Relaxed point defects in YSc3O6 (P21/m)

Each is one defect in a periodic cell, named by the atoms that it adds and removes. Nearby atoms may have rearranged, and its site needn't be the most stable one. Unless it was free, the lattice is the bulk crystal's, which may come from another functional.

Ti in place of one Sc atom (O48Sc23TiY8, charge -1), loosely relaxed in r2SCAN:
80
Lattice="-5.9269 0 -8.359 8.6502 -6.3667 0.001 -8.6502 -6.3667 -0.001" pbc="T T T"
Sc -8.732 -8.764 -8.298
Sc -8.697 -5.574 -8.289
Sc -0.055 -5.574 -8.295
Sc -8.734 -2.384 -8.299
O -7.084 -10.341 -8.023
O -7.055 -7.171 -8.018
O 1.566 -7.18 -8.022
O -7.053 -3.985 -8.018
O -2.166 -8.754 -7.516
O -2.153 -5.571 -7.51
O -2.165 -2.388 -7.512
O -10.856 -5.57 -7.381
Y -5.963 -8.778 -6.742
Y -5.951 -5.582 -6.737
Y 2.734 -5.58 -6.727
Y -5.966 -2.382 -6.74
O -4.171 -10.324 -6.452
O -4.142 -7.149 -6.455
O -4.145 -3.997 -6.455
O -4.175 -0.822 -6.451
O 0.26 -8.759 -6.225
O -8.389 -8.747 -6.223
O -8.328 -5.569 -6.24
O 0.271 -5.571 -6.214
Ti -3.053 -11.942 -5.626
Sc -2.924 -8.797 -5.604
Sc -2.915 -5.574 -5.608
Sc -2.929 -2.352 -5.605
O -6.374 -7.163 -4.958
Sc -8.508 -7.148 -4.95
Sc -8.508 -3.994 -4.952
O -6.374 -3.984 -4.957
O -6.376 -10.333 -4.941
Sc 0.157 -7.166 -4.948
O 2.274 -7.177 -4.939
Sc 0.157 -3.977 -4.947
O -1.926 -10.389 -4.689
O -1.913 -7.172 -4.67
O -10.581 -7.13 -4.695
O -1.915 -3.976 -4.672
O 4.658 -5.572 -3.767
O -4.008 -8.757 -3.708
O -4.005 -5.571 -3.702
O -4.008 -2.386 -3.707
Sc 2.57 -5.571 -3.46
Sc -6.083 -8.758 -3.442
O 0.448 -8.759 -3.417
Sc 2.566 -8.753 -3.441
O -8.193 -5.568 -3.422
Sc -6.082 -5.573 -3.436
O 0.456 -5.571 -3.424
O 0.45 -2.379 -3.419
Sc -2.971 -10.354 -2.795
Sc -3.003 -7.166 -2.776
Sc -3.001 -3.977 -2.776
Sc -2.972 -0.791 -2.794
O -6.174 -7.163 -2.153
O 2.463 -7.162 -2.157
O -6.171 -3.983 -2.155
O 2.459 -3.984 -2.155
O -1.754 -11.94 -1.929
O -1.772 -8.74 -1.933
O -1.767 -5.572 -1.932
O -1.773 -2.404 -1.935
Y 0.05 -10.342 -1.638
Y -8.602 -7.151 -1.639
Y 0.058 -7.154 -1.641
Y 0.058 -3.975 -1.643
O -3.747 -10.347 -0.889
O 4.901 -7.162 -0.889
O -3.753 -7.137 -0.85
O -3.755 -4.009 -0.849
O 1.155 -8.751 -0.37
O -7.482 -5.566 -0.362
O 1.152 -5.564 -0.376
O 1.155 -2.379 -0.368
Sc 2.81 -10.343 -0.078
Sc -5.837 -7.161 -0.079
Sc 2.83 -7.156 -0.089
Sc 2.833 -3.98 -0.089

Ti in place of one Sc atom (O48Sc23TiY8, atomic moments summing to 0.9 μB), loosely relaxed in r2SCAN:
80
Lattice="-5.9269 0 -8.359 8.6502 -6.3667 0.001 -8.6502 -6.3667 -0.001" pbc="T T T"
Sc -8.74 -8.757 -8.284
Sc -8.732 -5.571 -8.281
Sc -0.091 -5.571 -8.284
Sc -8.74 -2.388 -8.284
O -7.069 -10.347 -7.995
O -7.064 -7.167 -8.001
O 1.58 -7.171 -7.994
O -7.063 -3.983 -8
O -2.175 -8.755 -7.505
O -10.831 -5.573 -7.497
O -2.169 -5.572 -7.497
O -2.174 -2.389 -7.504
Y -5.968 -8.758 -6.732
Y -5.968 -5.577 -6.727
Y 2.671 -5.577 -6.683
Y -5.968 -2.399 -6.731
O -4.156 -10.338 -6.442
O -4.148 -7.162 -6.44
O -4.149 -3.981 -6.441
O -4.156 -0.807 -6.442
O -8.391 -8.753 -6.209
O 0.257 -8.757 -6.208
O -8.393 -5.572 -6.21
O 0.268 -5.573 -6.213
Sc -2.947 -11.939 -5.603
Sc -2.924 -8.757 -5.598
Sc -2.925 -5.572 -5.595
Sc -2.924 -2.388 -5.597
O -6.381 -7.16 -4.954
O -6.381 -3.983 -4.953
O -6.373 -10.338 -4.944
Sc -8.492 -7.16 -4.931
Sc 0.166 -7.167 -4.935
O 2.277 -7.173 -4.943
Sc -8.492 -3.982 -4.931
Sc 0.166 -3.975 -4.935
O -1.93 -10.36 -4.661
O -10.58 -7.152 -4.662
O -1.908 -7.163 -4.668
O -1.908 -3.983 -4.668
O -4.011 -8.75 -3.696
O -4.006 -5.572 -3.691
O 4.55 -5.572 -3.688
O -4.011 -2.395 -3.695
Ti 2.555 -5.573 -3.48
Sc -6.087 -8.788 -3.427
O 0.448 -8.751 -3.404
Sc 2.564 -8.727 -3.426
O -8.203 -5.574 -3.403
Sc -6.084 -5.574 -3.419
O 0.52 -5.573 -3.425
O 0.447 -2.397 -3.404
Sc -3.025 -10.347 -2.765
Sc -2.997 -7.166 -2.769
Sc -2.997 -3.979 -2.769
Sc -3.026 -0.798 -2.765
O -6.183 -7.173 -2.152
O 2.469 -7.11 -2.17
O -6.183 -3.973 -2.152
O 2.467 -4.036 -2.169
O -1.796 -11.94 -1.93
O -1.781 -8.765 -1.925
O -1.749 -5.573 -1.938
O -1.781 -2.381 -1.924
Y 0.038 -10.343 -1.629
Y -8.613 -7.157 -1.63
Y 0.062 -7.15 -1.632
Y 0.062 -3.985 -1.631
O -3.759 -10.344 -0.857
O -3.743 -7.158 -0.858
O 4.892 -7.167 -0.856
O -3.744 -3.988 -0.86
O 1.146 -8.746 -0.376
O -7.517 -5.57 -0.359
O 1.141 -5.571 -0.353
O 1.146 -2.392 -0.376
Sc 2.818 -10.345 -0.084
Sc -5.833 -7.168 -0.085
Sc 2.815 -7.153 -0.091
Sc 2.815 -3.993 -0.091

Ti in place of one Sc atom (O108Sc53TiY18, charge +1), relaxed in r2SCAN:
180
Lattice="-8.6502 -9.55 -0.001 2.7233 -9.55 -8.358 5.9269 -9.55 8.359" pbc="T T T"
O 1.581 -10.351 -7.988
O -2.184 -15.125 -7.503
Y 2.685 -11.942 -6.747
Y 2.672 -8.756 -6.732
O -4.177 -19.904 -6.441
O -4.176 -16.706 -6.44
O 0.249 -15.114 -6.205
O 0.274 -11.929 -6.205
Sc -2.953 -18.303 -5.608
Sc -2.928 -15.118 -5.597
Sc -2.933 -11.936 -5.597
Sc 0.14 -16.71 -4.931
Sc 0.15 -13.528 -4.935
O 2.269 -13.502 -4.946
Sc 0.145 -10.348 -4.942
O 2.275 -10.261 -4.901
O 2.274 -7.249 -4.904
O -1.951 -19.877 -4.661
O -1.949 -16.727 -4.66
O -1.923 -13.526 -4.668
O -1.918 -10.343 -4.665
O -4.152 -18.304 -3.692
O -4.024 -15.121 -3.696
O 4.63 -15.119 -3.693
O -4.016 -11.94 -3.694
O 4.624 -11.937 -3.695
O 0.438 -21.483 -3.404
O 0.434 -18.297 -3.402
Sc 2.553 -18.301 -3.422
Sc -6.087 -15.125 -3.44
O 0.441 -15.106 -3.403
Sc 2.558 -15.118 -3.422
Sc -6.09 -11.943 -3.426
O 0.459 -11.91 -3.401
Sc 2.562 -11.937 -3.437
O 0.52 -8.756 -3.398
Ti 2.533 -8.757 -3.421
O 0.459 -5.601 -3.401
Sc -3.013 -23.08 -2.765
Sc -3.034 -19.9 -2.762
Sc -3.034 -16.709 -2.763
Sc 5.637 -16.711 -2.764
Sc -3.012 -13.529 -2.765
Sc -3.019 -10.348 -2.769
O 2.458 -19.892 -2.152
O 2.458 -16.706 -2.151
O -6.18 -13.554 -2.156
O 2.468 -13.508 -2.154
O -6.187 -10.354 -2.155
O 2.493 -10.214 -2.221
O 2.492 -7.298 -2.222
O -1.783 -24.668 -1.919
O -1.798 -21.475 -1.924
O -1.818 -18.303 -1.937
O -1.794 -15.13 -1.924
O -1.779 -11.937 -1.922
O -1.763 -8.755 -1.934
O -1.778 -5.575 -1.92
Y 0.034 -23.078 -1.634
Y 0.027 -19.894 -1.631
Y 0.027 -16.709 -1.629
Y 0.037 -13.523 -1.63
Y 0.013 -10.341 -1.62
Y 0.013 -7.167 -1.621
Y 0.036 -3.986 -1.635
O -3.782 -19.899 -0.859
O 4.893 -19.899 -0.856
O -3.782 -16.709 -0.86
O 4.892 -16.711 -0.856
O -3.757 -13.528 -0.855
O 4.892 -13.529 -0.853
O -3.756 -10.341 -0.856
O -3.755 -7.17 -0.856
O 1.133 -24.67 -0.372
O 1.129 -21.484 -0.369
O 1.124 -18.301 -0.37
O 1.132 -15.112 -0.374
O -7.514 -11.948 -0.377
O 1.157 -11.901 -0.396
O 1.134 -8.754 -0.366
O 1.158 -5.609 -0.396
Sc 2.812 -23.078 -0.08
Sc 2.806 -19.897 -0.08
Sc 2.808 -16.711 -0.078
Sc -5.833 -13.529 -0.079
Sc 2.819 -13.531 -0.074
Sc -5.843 -10.346 -0.084
Sc 2.804 -10.338 -0.06
Sc -5.844 -7.162 -0.085
Sc 2.804 -7.171 -0.062
Sc -2.826 -21.485 0.077
Sc 5.83 -21.488 0.075
Sc -2.832 -18.304 0.074
Sc 5.823 -18.304 0.073
Sc -2.827 -15.122 0.077
Sc 5.83 -15.121 0.076
Sc -2.824 -11.936 0.079
Sc -2.825 -8.755 0.084
Sc -2.824 -5.574 0.078
O -1.144 -23.081 0.363
O -1.158 -19.895 0.358
O -1.157 -16.713 0.358
O 7.506 -16.714 0.37
O -1.137 -13.519 0.362
O -1.149 -10.343 0.366
O -1.148 -7.163 0.368
O -1.13 -3.989 0.367
O 3.749 -21.487 0.859
O 3.74 -18.304 0.851
O -4.909 -15.125 0.856
O 3.75 -15.121 0.862
O -4.908 -11.934 0.856
O 3.743 -11.932 0.86
O -4.915 -8.754 0.863
O 3.74 -8.753 0.865
Y -0.04 -24.671 1.61
Y -0.048 -21.487 1.623
Y -0.053 -18.305 1.623
Y -0.05 -15.118 1.625
Y -0.047 -11.933 1.63
Y -0.052 -8.753 1.638
Y -0.043 -5.577 1.629
O 1.766 -23.079 1.917
O 1.767 -19.896 1.917
O 1.767 -16.711 1.915
O 1.766 -13.525 1.909
O 1.766 -10.346 1.918
O 1.766 -7.165 1.917
O 1.763 -3.986 1.91
O -2.47 -21.499 2.149
O -2.476 -18.308 2.146
O 6.169 -18.306 2.149
O -2.475 -15.117 2.146
O 6.199 -15.134 2.155
O -2.481 -11.931 2.15
O -2.478 -8.749 2.152
Sc 2.995 -18.305 2.759
Sc 2.992 -15.123 2.764
Sc -5.652 -11.938 2.762
Sc 2.997 -11.941 2.77
Sc 2.995 -8.756 2.779
Sc 2.999 -5.571 2.769
O -0.454 -23.111 3.409
Sc -2.572 -19.899 3.421
O -0.459 -19.906 3.401
Sc -2.573 -16.713 3.42
O -0.459 -16.715 3.399
Sc 6.071 -16.713 3.418
Sc -2.573 -13.527 3.423
O -0.459 -13.524 3.399
Sc 6.077 -13.532 3.423
Sc -2.584 -10.342 3.427
O -0.466 -10.341 3.402
O -0.466 -7.152 3.405
O -4.649 -16.712 3.692
O 4.009 -16.716 3.694
O -4.652 -13.524 3.69
O 4.006 -13.536 3.692
O 4.003 -10.348 3.693
O 1.912 -18.306 4.664
O 1.912 -15.122 4.666
O 1.91 -11.939 4.666
O 1.906 -8.754 4.667
O -2.279 -18.309 4.949
Sc -0.166 -18.307 4.929
Sc -0.166 -15.12 4.929
Sc -0.167 -11.934 4.932
O -2.275 -21.504 4.952
O -2.28 -15.12 4.95
Sc 2.908 -16.711 5.59
Sc 2.915 -13.528 5.594
Sc 2.914 -10.347 5.594
O -0.261 -16.713 6.203
O -0.262 -13.527 6.206
O 4.148 -11.939 6.442
O 4.144 -8.754 6.441
Y -2.69 -16.717 6.724
Y 5.96 -10.347 6.726
O 2.173 -13.532 7.505
O -1.586 -18.307 7.986
